Relaxed point defects in CuHg2GaTe4 (I-4)

Each is one defect in a periodic cell, named by the atoms that it adds and removes. Nearby atoms may have rearranged, and its site needn't be the most stable one. Unless it was free, the lattice is the bulk crystal's, which may come from another functional.

One Te vacancy (Cu6Ga6Hg12Te23, charge +2), relaxed in r2SCAN:
47
Lattice="3.1633 -9.4898 -6.2178 3.1633 9.4898 -6.2178 9.4898 -3.1633 6.2178" pbc="T T T"
Hg 6.349 -3.139 -9.282
Ga 9.462 0.009 -9.328
Te 8.107 1.647 -7.769
Te 8.127 -4.741 -7.671
Te 4.54 -1.631 -7.713
Te 10.845 -1.576 -7.719
Te 4.551 4.72 -7.739
Hg 6.362 0.023 -6.347
Cu 3.204 3.153 -6.255
Hg 6.256 -6.358 -6.221
Cu 3.184 -3.17 -6.184
Cu 9.507 -3.14 -6.211
Te 7.955 4.586 -4.761
Te 7.909 -8.076 -4.679
Te 4.742 -4.536 -4.699
Te 11.02 -4.533 -4.67
Te 7.88 -1.798 -4.74
Te 14.252 -1.784 -4.715
Te 4.693 1.712 -4.735
Te 11.036 1.827 -4.721
Te 4.698 8.111 -4.706
Hg 9.878 -0.359 -3.478
Ga 5.969 3.56 -3.496
Hg 3.144 -6.31 -3.16
Hg 9.505 -6.366 -3.077
Ga 6.333 -3.183 -3.08
Ga 12.691 -3.17 -3.092
Hg 3.064 0.006 -3.082
Ga 12.663 3.156 -3.09
Te 4.969 -1.492 -1.581
Te 11.262 4.814 -1.577
Te 11.294 -7.858 -1.487
Te 7.716 -4.782 -1.517
Te 11.309 -1.606 -1.464
Te 1.344 1.555 -1.499
Hg 3.144 -3.073 -0.086
Hg 9.503 -9.478 -0.025
Cu 6.315 -6.325 -0.04
Hg 9.491 -3.239 -0.006
Cu 12.627 6.317 -0.004
Cu 6.024 -0.359 0.368
Hg 9.889 3.452 0.416
Te 11.106 -4.971 1.521
Te 7.958 -1.406 1.512
Te 11.168 1.304 1.559
Hg 6.272 -3.073 3.106
Ga 9.465 0.021 3.147

One Te vacancy (Cu6Ga6Hg12Te23, charge -2), loosely relaxed in r2SCAN:
47
Lattice="3.1633 -9.4898 -6.2178 3.1633 9.4898 -6.2178 9.4898 -3.1633 6.2178" pbc="T T T"
Hg 6.361 -3.079 -9.224
Te 8.221 -4.727 -7.807
Te 10.936 -1.625 -7.761
Te 4.535 -1.536 -7.756
Te 8.178 1.579 -7.765
Te 4.608 4.777 -7.843
Hg 6.39 -6.289 -6.342
Cu 3.222 -3.185 -6.251
Cu 9.492 -3.155 -6.18
Hg 12.564 0.147 -6.151
Hg 6.485 -0.171 -6.13
Te 4.652 1.74 -5.038
Te 11.225 -4.56 -4.837
Te 14.284 -1.774 -4.782
Te 7.95 4.528 -4.789
Te 8.026 -8.057 -4.706
Te 4.804 -4.54 -4.727
Te 4.777 8.1 -4.73
Te 8.169 -1.671 -4.545
Te 10.927 1.705 -4.537
Ga 6.231 3.013 -3.362
Hg 3.21 -6.377 -3.171
Hg 9.644 -6.166 -3.163
Ga 6.485 -3.142 -3.196
Hg 3.227 0.068 -3.245
Ga 6.404 -9.502 -3.136
Ga 12.624 -3.069 -3.135
Hg 9.586 6.178 -3.043
Te 11.126 -1.353 -1.856
Hg 7.414 1.511 -1.701
Te 5.094 -1.457 -1.612
Te 11.325 -7.913 -1.546
Te 7.758 -4.779 -1.516
Te 1.433 1.452 -1.482
Te 11.199 4.542 -1.416
Cu 12.602 -0.012 -0.288
Hg 9.752 -3.118 -0.246
Hg 3.253 -3.13 -0.088
Cu 12.609 6.209 -0.051
Cu 6.438 -6.378 0.019
Cu 6.325 -0.209 0.234
Hg 9.157 2.29 0.221
Te 11.142 -4.947 1.46
Te 8.038 -1.519 1.541
Te 11.36 1.23 1.662
Ga 9.447 -6.288 3.016
Ga 9.589 -0.065 3.142

One Te vacancy (Cu6Ga6Hg12Te23, charge -1, atomic moments summing to 0.6 μB), relaxed in r2SCAN:
47
Lattice="3.1633 -9.4898 -6.2178 3.1633 9.4898 -6.2178 9.4898 -3.1633 6.2178" pbc="T T T"
Hg 6.346 -3.176 -9.312
Te 8.188 -4.731 -7.774
Te 4.579 -1.605 -7.759
Te 10.911 -1.635 -7.766
Te 8.165 1.573 -7.751
Te 4.588 4.725 -7.817
Hg 6.353 -6.311 -6.308
Cu 3.215 -3.188 -6.246
Cu 9.454 -3.126 -6.195
Hg 6.482 -0.172 -6.154
Hg 12.575 0.08 -6.153
Te 4.724 1.735 -4.893
Te 11.11 -4.551 -4.771
Te 14.285 -1.808 -4.776
Te 7.96 4.49 -4.777
Te 7.968 -8.088 -4.713
Te 4.775 -4.56 -4.726
Te 4.759 8.071 -4.747
Te 10.928 1.66 -4.552
Te 8.151 -1.677 -4.53
Hg 3.209 -6.395 -3.16
Ga 6.471 -3.167 -3.211
Hg 3.212 0.015 -3.229
Ga 6.307 3.051 -3.212
Ga 6.357 -9.523 -3.132
Hg 9.579 -6.293 -3.117
Ga 12.675 -3.132 -3.115
Te 11.187 -1.418 -1.824
Te 5.042 -1.529 -1.618
Te 11.276 4.694 -1.569
Te 11.312 -7.927 -1.53
Te 7.744 -4.798 -1.527
Te 1.42 1.49 -1.548
Hg 7.554 1.591 -1.348
Hg 9.717 -3.157 -0.265
Cu 12.649 -0.09 -0.218
Hg 3.225 -3.169 -0.084
Cu 12.659 6.258 -0.052
Cu 6.44 -6.398 0.017
Hg 9.577 3.014 0.081
Cu 6.234 -0.236 0.207
Te 11.129 -4.957 1.449
Te 8.025 -1.481 1.458
Te 11.243 1.245 1.517
Ga 9.478 -6.371 2.976
Hg 6.342 -3.203 3.04
Ga 9.531 -0.035 3.095

One Ga vacancy (Cu6Ga5Hg12Te24, charge -3), relaxed in r2SCAN:
47
Lattice="3.1633 -9.4898 -6.2178 3.1633 9.4898 -6.2178 9.4898 -3.1633 6.2178" pbc="T T T"
Hg 6.311 3.153 -9.265
Hg 6.46 -3.205 -9.165
Te 8.261 -4.815 -7.858
Te 10.866 -1.634 -7.768
Te 4.54 -1.601 -7.746
Te 8.116 1.592 -7.695
Te 4.542 4.739 -7.687
Hg 6.416 -6.166 -6.347
Cu 9.397 -3.187 -6.277
Hg 12.585 0.01 -6.233
Cu 9.448 3.239 -6.165
Cu 3.172 9.472 -6.207
Hg 6.145 0.101 -6.093
Cu 3.214 3.095 -6.149
Te 11.065 -4.539 -4.782
Te 7.924 -8.121 -4.748
Te 4.704 -4.557 -4.685
Te 7.914 -1.77 -4.73
Te 14.248 -1.784 -4.706
Te 11.006 1.775 -4.67
Te 4.751 8.091 -4.715
Te 4.839 1.959 -4.558
Te 7.827 4.401 -4.59
Hg 3.216 0.134 -3.294
Hg 9.443 6.193 -3.279
Hg 9.476 -6.299 -3.195
Ga 6.324 -9.471 -3.116
Ga 12.619 -3.184 -3.126
Ga 6.319 -3.128 -3.119
Ga 12.634 3.149 -3.084
Hg 9.325 0.021 -2.945
Te 7.566 1.649 -1.611
Te 11.257 -7.876 -1.532
Te 7.696 -4.773 -1.532
Te 4.94 -1.514 -1.548
Te 11.296 -1.535 -1.527
Te 1.393 1.56 -1.491
Te 11.253 4.748 -1.493
Hg 9.435 2.948 -0.094
Cu 12.651 -6.329 0
Hg 9.495 -3.151 -0.031
Cu 6.42 0.018 -0.039
Hg 3.364 -3.239 0.072
Te 11.084 -4.954 1.53
Te 7.893 -1.388 1.537
Te 11.143 1.386 1.56
Ga 9.522 -0.004 3.119

One Ga vacancy (Cu6Ga5Hg12Te24, charge -2, atomic moments summing to 0.8 μB), relaxed in r2SCAN:
47
Lattice="3.1633 -9.4898 -6.2178 3.1633 9.4898 -6.2178 9.4898 -3.1633 6.2178" pbc="T T T"
Hg 6.314 3.158 -9.255
Hg 6.456 -3.198 -9.184
Te 8.264 -4.801 -7.83
Te 10.866 -1.637 -7.763
Te 4.541 -1.606 -7.741
Te 8.113 1.593 -7.685
Te 4.54 4.739 -7.676
Hg 6.413 -6.173 -6.344
Cu 9.419 -3.183 -6.258
Cu 3.161 -3.163 -6.215
Hg 12.595 0.007 -6.245
Cu 3.201 3.095 -6.158
Cu 9.442 3.249 -6.162
Cu 3.175 9.472 -6.207
Hg 6.137 0.111 -6.112
Te 11.068 -4.541 -4.764
Te 7.917 -8.123 -4.737
Te 4.699 -4.561 -4.689
Te 7.906 -1.766 -4.739
Te 14.264 -1.774 -4.707
Te 11.003 1.777 -4.679
Te 4.752 8.082 -4.717
Te 4.815 1.949 -4.555
Te 7.827 4.396 -4.569
Hg 3.2 0.124 -3.282
Hg 9.476 -6.305 -3.186
Ga 6.317 -9.476 -3.11
Ga 12.64 -3.177 -3.136
Ga 6.317 -3.134 -3.124
Ga 12.637 3.149 -3.089
Hg 9.348 0.02 -2.989
Te 4.936 -1.516 -1.552
Te 7.577 1.619 -1.582
Te 11.261 -7.873 -1.533
Te 7.692 -4.778 -1.534
Te 11.291 -1.541 -1.529
Te 1.393 1.559 -1.49
Te 11.259 4.759 -1.499
Hg 9.444 2.98 -0.108
Hg 9.489 -3.158 -0.042
Cu 6.398 0.012 -0.025
Hg 3.374 -3.245 0.067
Te 11.083 -4.955 1.523
Te 7.896 -1.387 1.528
Te 11.146 1.385 1.554
Hg 6.28 -3.286 2.936
Ga 9.519 -0.003 3.116

One interstitial Te atom (Cu6Ga6Hg12Te25, charge -2), loosely relaxed in r2SCAN:
49
Lattice="3.1633 -9.4898 -6.2178 3.1633 9.4898 -6.2178 9.4898 -3.1633 6.2178" pbc="T T T"
Hg 6.331 -2.862 -9.429
Hg 6.516 3.013 -9.256
Te 8.157 -4.518 -7.834
Te 8.276 1.427 -7.766
Te 4.611 4.65 -7.771
Te 4.545 -1.579 -7.656
Te 10.618 -1.832 -7.206
Hg 6.08 -5.758 -6.506
Cu 3.212 3.149 -6.261
Hg 12.602 -0.159 -6.237
Hg 6.465 -0.047 -6.211
Cu 9.436 3.047 -6.163
Hg 6.271 6.265 -6.105
Cu 9.36 -3.473 -5.784
Te 7.535 -7.509 -4.905
Te 14.384 -1.798 -4.72
Te 4.736 1.741 -4.745
Te 11.031 1.708 -4.66
Te 7.889 4.444 -4.675
Te 4.829 8.224 -4.725
Te 4.531 -4.4 -4.628
Te 11.163 -4.699 -4.526
Te 7.88 -1.862 -4.51
Hg 3.052 0.024 -3.278
Ga 6.765 -9.703 -3.166
Hg 9.413 -6.471 -3.142
Ga 12.769 -3.125 -3.123
Ga 12.626 3.068 -3.077
Ga 6.247 3.155 -3.088
Ga 6.166 -3.092 -2.982
Hg 9.504 -0.036 -2.962
Hg 9.284 6.204 -2.83
Te 11.232 -7.985 -1.539
Te 7.537 -4.847 -1.52
Te 11.35 -1.661 -1.512
Te 4.701 -1.483 -1.523
Te 1.436 1.607 -1.525
Te 7.595 1.561 -1.482
Te 11.309 4.741 -1.507
Cu 12.531 -6.342 -0.104
Cu 0.06 0.003 -0.059
Cu 5.725 0.383 -0.119
Hg 9.351 -3.444 0.002
Hg 9.517 3.069 0.009
Te 8.787 -0.939 0.907
Te 11.021 -5.047 1.496
Te 11.345 1.5 1.552
Te 6.015 -0.835 2.142
Ga 9.696 0.061 3.076

One interstitial Te atom (Cu6Ga6Hg12Te25, charge -1, atomic moments summing to 0.7 μB), loosely relaxed in r2SCAN:
49
Lattice="3.1633 -9.4898 -6.2178 3.1633 9.4898 -6.2178 9.4898 -3.1633 6.2178" pbc="T T T"
Hg 6.427 -2.891 -9.368
Hg 6.415 3.118 -9.232
Te 8.044 -4.634 -7.787
Te 8.198 1.51 -7.804
Te 4.522 -1.588 -7.704
Te 4.571 4.693 -7.74
Te 10.606 -1.777 -7.335
Hg 6.093 -6.062 -6.337
Hg 6.379 0.013 -6.26
Hg 12.592 -0.15 -6.217
Cu 9.424 3.068 -6.207
Hg 6.285 6.342 -6.159
Cu 9.29 -3.415 -5.912
Te 7.812 -7.699 -4.892
Te 4.578 -4.436 -4.653
Te 14.342 -1.776 -4.688
Te 4.66 1.736 -4.746
Te 11.039 1.759 -4.712
Te 7.812 4.426 -4.749
Te 4.831 8.256 -4.731
Te 11.1 -4.608 -4.606
Te 7.856 -1.799 -4.596
Ga 6.67 -9.556 -3.155
Hg 9.476 -6.34 -3.07
Ga 12.726 -3.13 -3.124
Hg 3.116 -0.001 -3.143
Hg 9.482 0.019 -3.069
Ga 12.638 3.089 -3.108
Ga 6.183 3.175 -3.143
Ga 6.214 -3.112 -3.037
Hg 9.308 5.836 -2.813
Te 1.339 1.585 -1.577
Te 7.62 1.628 -1.585
Te 11.23 -7.945 -1.506
Te 7.571 -4.819 -1.514
Te 11.311 -1.587 -1.549
Te 4.855 -1.494 -1.476
Te 11.359 4.654 -1.412
Cu 12.556 -6.317 -0.062
Hg 9.469 -3.362 -0.108
Cu 0.025 0.036 -0.026
Cu 12.647 0.013 -0.024
Cu 6.168 0.159 0.025
Hg 9.459 3.053 0.053
Te 8.552 -0.876 0.9
Te 11.05 -4.98 1.521
Te 11.317 1.538 1.556
Te 6.122 -1.126 2.405
Ga 9.644 0.15 3.061

One interstitial Hg atom (Cu6Ga6Hg13Te24, charge +2), loosely relaxed in r2SCAN:
49
Lattice="3.1633 -9.4898 -6.2178 3.1633 9.4898 -6.2178 9.4898 -3.1633 6.2178" pbc="T T T"
Hg 6.307 -3.108 -9.325
Ga 9.246 0.235 -9.269
Te 8.138 -4.662 -7.771
Te 4.529 -1.595 -7.725
Te 7.942 1.767 -7.651
Te 4.542 4.704 -7.683
Te 10.627 -1.388 -7.635
Hg 6.233 -6.157 -6.412
Cu 3.168 -9.375 -6.159
Cu 3.178 -3.185 -6.238
Cu 9.466 -3.21 -6.169
Hg 6.281 -0.017 -6.2
Cu 3.177 3.156 -6.164
Cu 9.449 3.21 -6.16
Te 7.755 4.56 -4.786
Te 7.8 -8.01 -4.719
Te 4.724 -4.525 -4.705
Te 11.083 -4.505 -4.703
Te 7.951 -1.761 -4.706
Te 14.212 -1.704 -4.731
Te 4.712 1.772 -4.671
Te 4.676 8.187 -4.676
Te 10.975 1.834 -4.622
Hg 9.825 5.527 -3.337
Hg 3.094 -6.254 -3.158
Hg 9.528 -6.328 -3.182
Ga 6.343 -3.155 -3.126
Ga 12.688 -3.121 -3.104
Hg 3.16 0.012 -3.109
Ga 6.302 3.119 -3.054
Ga 12.698 3.113 -3.086
Hg 9.437 -0.002 -3.049
Te 7.662 -4.85 -1.569
Te 11.26 -7.875 -1.535
Te 5.009 -1.51 -1.52
Te 11.311 -1.514 -1.513
Te 1.383 1.555 -1.516
Te 7.675 1.549 -1.426
Te 11.431 4.697 -1.364
Hg 9.743 -3.511 -0.353
Hg 3.067 -2.964 -0.145
Hg 9.442 -9.363 0.048
Hg 9.468 3.134 0.065
Cu 6.325 -0.027 0.162
Te 8.219 -1.475 1.349
Te 11.139 1.403 1.539
Te 11.153 -5.003 1.552
Hg 5.771 -1.18 2.545
Ga 9.539 0.036 3.13

One interstitial Hg atom (Cu6Ga6Hg13Te24, charge +1, atomic moments summing to 0.7 μB), relaxed in r2SCAN:
49
Lattice="3.1633 -9.4898 -6.2178 3.1633 9.4898 -6.2178 9.4898 -3.1633 6.2178" pbc="T T T"
Hg 6.352 -3.123 -9.294
Ga 9.358 0.191 -9.196
Te 8.149 -4.681 -7.724
Te 4.547 -1.583 -7.72
Te 10.791 -1.489 -7.696
Te 4.534 4.67 -7.72
Te 8.009 1.752 -7.627
Hg 6.317 -6.247 -6.277
Cu 3.15 -9.417 -6.192
Cu 3.179 -3.145 -6.217
Cu 9.517 -3.132 -6.217
Hg 6.296 0.009 -6.185
Cu 3.17 3.168 -6.157
Te 4.737 -4.505 -4.721
Te 11.076 -4.475 -4.699
Te 7.969 -1.754 -4.726
Te 14.257 -1.713 -4.721
Te 4.718 1.797 -4.664
Te 11.036 1.809 -4.656
Te 7.903 4.48 -4.667
Te 7.881 -7.966 -4.625
Te 4.669 8.217 -4.649
Hg 3.174 -6.27 -3.16
Ga 6.368 -3.136 -3.151
Hg 3.111 0.03 -3.153
Hg 9.553 -6.237 -3.079
Ga 12.712 -3.117 -3.11
Hg 9.47 0.012 -3.094
Ga 12.687 3.14 -3.087
Ga 6.325 3.112 -3.02
Te 4.945 -1.534 -1.604
Te 11.286 -7.851 -1.506
Te 7.7 -4.746 -1.51
Te 11.339 -1.497 -1.534
Te 1.398 1.564 -1.485
Te 7.665 1.477 -1.419
Te 11.371 4.649 -1.347
Hg 9.627 -3.221 -0.157
Hg 3.066 -3.127 -0.105
Hg 9.468 -9.43 -0.016
Cu 6.364 -6.284 0.045
Cu 6.232 -0.051 0.137
Hg 9.402 3.091 0.1
Te 11.102 -4.968 1.517
Te 8.098 -1.391 1.482
Te 11.142 1.405 1.562
Hg 4.888 -1.703 1.783
Hg 6.853 -3.571 2.889
Ga 9.554 0.043 3.173

One interstitial Ga atom (Cu6Ga7Hg12Te24, charge +3), relaxed in r2SCAN:
49
Lattice="3.1633 -9.4898 -6.2178 3.1633 9.4898 -6.2178 9.4898 -3.1633 6.2178" pbc="T T T"
Hg 6.706 -3.195 -9.309
Ga 9.475 -0.034 -9.274
Te 10.905 -1.677 -7.757
Te 4.62 -1.517 -7.798
Te 8.097 1.658 -7.799
Te 4.547 4.776 -7.729
Te 8.13 -4.86 -7.62
Cu 9.464 -3.173 -6.296
Cu 3.233 3.188 -6.272
Cu 3.162 -9.461 -6.195
Hg 6.237 -6.409 -6.128
Hg 6.57 0.205 -5.969
Hg 12.34 -0.138 -5.921
Te 4.71 -4.508 -4.764
Te 7.906 -8.213 -4.729
Te 7.999 -1.833 -4.704
Te 14.298 -1.711 -4.725
Te 4.649 1.795 -4.686
Te 10.967 1.889 -4.688
Te 7.894 4.532 -4.717
Te 4.744 8.149 -4.742
Te 11.15 -4.615 -4.587
Hg 9.136 -6.347 -3.099
Ga 12.662 -6.326 -3.132
Hg 3.134 -6.213 -3.136
Ga 6.309 -3.153 -3.142
Ga 12.677 -2.958 -3.065
Hg 3.16 -0.093 -3.143
Hg 9.477 0.032 -3.135
Ga 6.31 3.154 -3.127
Te 11.219 -7.97 -1.587
Te 11.359 4.842 -1.565
Te 7.661 -4.692 -1.466
Te 4.962 -1.557 -1.543
Te 11.219 -1.454 -1.477
Te 1.421 1.471 -1.521
Te 7.623 1.485 -1.531
Hg 9.478 3.191 -0.459
Cu 6.267 -6.292 -0.052
Cu 12.673 -6.335 -0.134
Hg 9.55 -3.179 0.016
Hg 3.192 -3.141 -0.021
Cu 6.319 -0.064 0.015
Te 11.139 -4.993 1.432
Te 7.88 -1.438 1.472
Te 11.019 1.476 1.615
Hg 6.337 -3.22 3.023
Ga 9.536 -6.308 3.07
Ga 9.484 -0.177 3.116

One interstitial Ga atom (Cu6Ga7Hg12Te24, charge +2, atomic moments summing to 0.7 μB), relaxed in r2SCAN:
49
Lattice="3.1633 -9.4898 -6.2178 3.1633 9.4898 -6.2178 9.4898 -3.1633 6.2178" pbc="T T T"
Cu 6.328 0.009 -12.423
Hg 6.565 -3.178 -9.304
Ga 9.477 -0.016 -9.299
Te 10.88 -1.653 -7.757
Te 8.109 1.651 -7.781
Te 8.128 -4.801 -7.65
Te 4.636 -1.496 -7.724
Te 4.55 4.757 -7.738
Cu 9.481 -3.164 -6.259
Hg 6.265 -6.378 -6.168
Cu 3.224 3.188 -6.248
Hg 12.422 -0.099 -6.008
Hg 6.512 0.148 -6.027
Te 4.709 -4.517 -4.756
Te 7.912 -8.179 -4.731
Te 7.998 -1.819 -4.693
Te 14.291 -1.741 -4.723
Te 4.676 1.803 -4.689
Te 10.981 1.86 -4.686
Te 7.902 4.542 -4.72
Te 4.737 8.133 -4.732
Te 11.086 -4.561 -4.649
Ga 12.659 -6.333 -3.15
Hg 3.154 -0.067 -3.156
Hg 3.152 -6.256 -3.135
Hg 9.253 -6.343 -3.102
Ga 6.311 -3.157 -3.14
Ga 12.674 -3.01 -3.075
Hg 9.492 0.02 -3.108
Ga 6.316 3.173 -3.117
Te 4.955 -1.552 -1.55
Te 11.336 4.824 -1.566
Te 11.188 -8 -1.517
Te 7.662 -4.726 -1.488
Te 11.247 -1.484 -1.471
Te 1.415 1.485 -1.52
Te 7.641 1.508 -1.533
Hg 9.487 3.183 -0.326
Cu 12.665 -6.339 -0.139
Cu 6.28 -6.301 -0.029
Hg 9.521 -3.185 -0.001
Hg 3.182 -3.139 -0.028
Cu 6.318 -0.045 0.003
Te 11.125 -4.988 1.44
Te 7.874 -1.425 1.476
Te 11.073 1.402 1.558
Hg 6.321 -3.195 3.047
Ga 9.524 -6.315 3.076
Ga 9.478 -0.147 3.119

Te in place of one Cu atom (Cu5Ga6Hg12Te25, charge +3), loosely relaxed in r2SCAN:
48
Lattice="3.1633 -9.4898 -6.2178 3.1633 9.4898 -6.2178 9.4898 -3.1633 6.2178" pbc="T T T"
Hg 6.124 -3.321 -9.161
Te 8.134 -4.707 -7.73
Te 4.539 -1.584 -7.681
Te 10.855 -1.617 -7.705
Te 8.121 1.601 -7.684
Te 4.518 4.689 -7.719
Te 3.204 -9.48 -6.205
Cu 3.168 -3.158 -6.21
Cu 9.48 -3.162 -6.209
Hg 6.349 -0.005 -6.172
Hg 6.456 -6.224 -6.033
Te 7.968 -8.143 -4.69
Te 4.718 -4.503 -4.7
Te 11.014 -4.539 -4.711
Te 7.945 -1.796 -4.706
Te 4.733 1.794 -4.725
Te 11.025 1.774 -4.689
Te 7.933 4.51 -4.713
Te 14.057 -1.549 -4.514
Te 4.895 7.816 -4.465
Hg 3.316 -0.156 -3.269
Hg 9.448 -6.296 -3.104
Ga 6.356 -3.158 -3.102
Hg 9.465 -0.025 -3.119
Ga 6.318 3.157 -3.101
Ga 6.371 -9.425 -3.046
Hg 3.316 -6.232 -2.999
Ga 12.568 -3.243 -3.041
Te 1.63 1.771 -1.744
Te 11.072 4.631 -1.714
Te 11.298 -7.824 -1.54
Te 7.689 -4.779 -1.505
Te 4.987 -1.55 -1.508
Te 11.263 -1.547 -1.518
Te 7.697 1.539 -1.537
Hg 9.389 -9.327 -0.208
Hg 3.271 -3.281 -0.179
Hg 9.482 -3.176 -0.066
Cu 6.348 -6.331 0.016
Cu 6.344 0.008 -0.008
Cu 12.652 -0.039 -0.005
Hg 9.363 3.071 0.124
Te 11.087 -4.948 1.472
Te 7.896 -1.387 1.459
Te 11.101 1.35 1.466
Hg 6.163 -3 2.921
Ga 9.571 -6.392 3.041
Ga 9.4 0.062 3.038

Te in place of one Cu atom (Cu5Ga6Hg12Te25, charge +1), loosely relaxed in r2SCAN:
48
Lattice="3.1633 -9.4898 -6.2178 3.1633 9.4898 -6.2178 9.4898 -3.1633 6.2178" pbc="T T T"
Hg 6.098 -3.361 -9.235
Te 8.177 -4.654 -7.789
Te 10.967 -1.705 -7.735
Te 4.509 -1.605 -7.71
Te 8.165 1.554 -7.715
Te 4.453 4.743 -7.685
Cu 9.533 -3.158 -6.201
Hg 6.346 -0.015 -6.227
Cu 9.483 3.16 -6.22
Hg 6.479 -6.191 -6.138
Te 3.615 -8.782 -5.634
Te 11.03 -4.622 -4.752
Te 10.984 1.714 -4.767
Te 4.695 1.752 -4.766
Te 7.87 4.506 -4.783
Te 7.937 -8.141 -4.714
Te 4.718 -4.532 -4.704
Te 7.934 -1.814 -4.73
Te 4.858 7.905 -4.468
Te 13.938 -1.417 -4.273
Hg 3.24 -0.222 -3.329
Ga 6.29 3.133 -3.16
Ga 12.541 3.08 -3.159
Hg 9.502 6.146 -3.176
Hg 9.464 -6.34 -3.122
Ga 12.494 -3.26 -3.054
Ga 6.354 -3.182 -3.119
Hg 9.45 -0.025 -3.124
Ga 6.445 -9.524 -3.032
Hg 3.329 -6.147 -2.86
Te 1.716 1.795 -1.835
Te 7.658 1.537 -1.557
Te 11.335 4.758 -1.596
Te 11.296 -7.883 -1.548
Te 7.693 -4.802 -1.523
Te 4.977 -1.554 -1.545
Te 11.18 -1.597 -1.479
Hg 9.444 -9.444 -0.164
Hg 3.18 -3.188 -0.163
Hg 9.494 3.207 -0.218
Cu 12.649 -6.354 -0.006
Hg 9.418 -3.178 0.032
Cu 6.32 0.001 -0.013
Cu 12.595 -0.041 -0.009
Te 11.003 1.375 1.394
Te 11.012 -5.049 1.461
Te 7.798 -1.416 1.51
Ga 9.413 0.018 3.007

Cu in place of one Te atom (Cu7Ga6Hg12Te23, charge +1), loosely relaxed in r2SCAN:
48
Lattice="3.1633 -9.4898 -6.2178 3.1633 9.4898 -6.2178 9.4898 -3.1633 6.2178" pbc="T T T"
Hg 6.435 -3.219 -9.25
Te 8.272 -4.871 -7.78
Te 4.531 -1.617 -7.785
Te 4.586 4.737 -7.8
Te 10.88 -1.609 -7.746
Te 8.142 1.602 -7.709
Hg 6.329 -6.259 -6.297
Cu 9.514 -3.213 -6.275
Cu 3.181 -3.145 -6.235
Hg 6.326 -0.077 -6.234
Hg 12.621 -0.019 -6.185
Hg 6.169 6.177 -5.968
Te 4.697 1.807 -4.856
Te 7.93 -8.061 -4.719
Te 4.738 -4.524 -4.737
Te 11.038 -4.541 -4.696
Te 8.02 -1.777 -4.729
Te 14.283 -1.772 -4.703
Te 7.955 4.444 -4.665
Te 4.705 8.157 -4.674
Te 11.008 1.772 -4.648
Hg 3.105 0.087 -3.256
Ga 6.394 -3.156 -3.179
Ga 6.358 -9.459 -3.094
Hg 3.253 -6.345 -3.138
Hg 9.495 -6.344 -3.068
Ga 12.633 -3.095 -3.11
Ga 6.472 2.807 -3.093
Hg 8.965 0.522 -3.006
Cu 6.544 0.581 -2.135
Te 11.135 -1.396 -1.707
Te 4.975 -1.498 -1.628
Te 11.29 4.82 -1.577
Te 11.26 -7.888 -1.478
Te 7.708 -4.761 -1.53
Te 1.393 1.557 -1.522
Hg 9.604 -3.148 -0.183
Cu 12.603 0.01 -0.184
Cu 6.377 -6.322 0.005
Cu 6.14 -0.254 0.24
Hg 9.898 3.425 0.393
Te 11.087 -4.941 1.451
Te 7.971 -1.429 1.477
Te 11.185 1.287 1.559
Hg 6.285 -3.13 3.036
Ga 9.499 -6.306 3.072
Ga 9.453 -0.001 3.142
Cu 9.491 -3.149 6.2

Cu in place of one Te atom (Cu7Ga6Hg12Te23, charge -1), loosely relaxed in r2SCAN:
48
Lattice="3.1633 -9.4898 -6.2178 3.1633 9.4898 -6.2178 9.4898 -3.1633 6.2178" pbc="T T T"
Hg 6.393 -3.174 -9.25
Te 4.604 -1.581 -7.76
Te 4.602 4.697 -7.836
Te 8.259 -4.704 -7.72
Te 10.954 -1.621 -7.74
Te 8.207 1.568 -7.729
Hg 6.393 -6.291 -6.321
Cu 3.249 -3.185 -6.283
Cu 9.535 -3.107 -6.124
Hg 6.52 -0.2 -6.145
Hg 6.201 6.05 -5.962
Te 4.678 1.712 -5.011
Te 11.229 -4.538 -4.785
Te 14.326 -1.786 -4.765
Te 8.002 -8.083 -4.734
Te 4.786 -4.568 -4.746
Te 4.784 8.11 -4.699
Te 7.99 4.347 -4.615
Te 8.181 -1.665 -4.491
Te 10.989 1.66 -4.533
Hg 3.128 0.001 -3.283
Hg 3.274 -6.411 -3.159
Hg 9.633 -6.24 -3.186
Ga 6.492 -3.201 -3.229
Ga 6.428 -9.501 -3.112
Ga 12.694 -3.099 -3.11
Ga 6.181 2.928 -3.127
Cu 5.677 0.652 -2.43
Te 11.162 -1.408 -1.861
Te 11.336 -7.906 -1.568
Te 4.943 -1.703 -1.602
Te 1.447 1.542 -1.57
Te 11.402 4.784 -1.586
Te 7.755 -4.825 -1.538
Hg 7.786 1.578 -1.255
Hg 9.678 -3.111 -0.284
Cu 12.568 -0.031 -0.255
Hg 9.698 3.03 -0.114
Hg 9.478 -9.376 0.045
Cu 6.476 -6.416 0.041
Cu 0.088 -0.009 -0.032
Cu 6.181 -0.226 0.057
Te 11.133 -4.959 1.386
Te 7.995 -1.417 1.402
Te 11.297 1.324 1.54
Ga 9.521 -6.336 2.981
Ga 9.561 0.01 3.036
Hg 6.387 -3.175 3.057
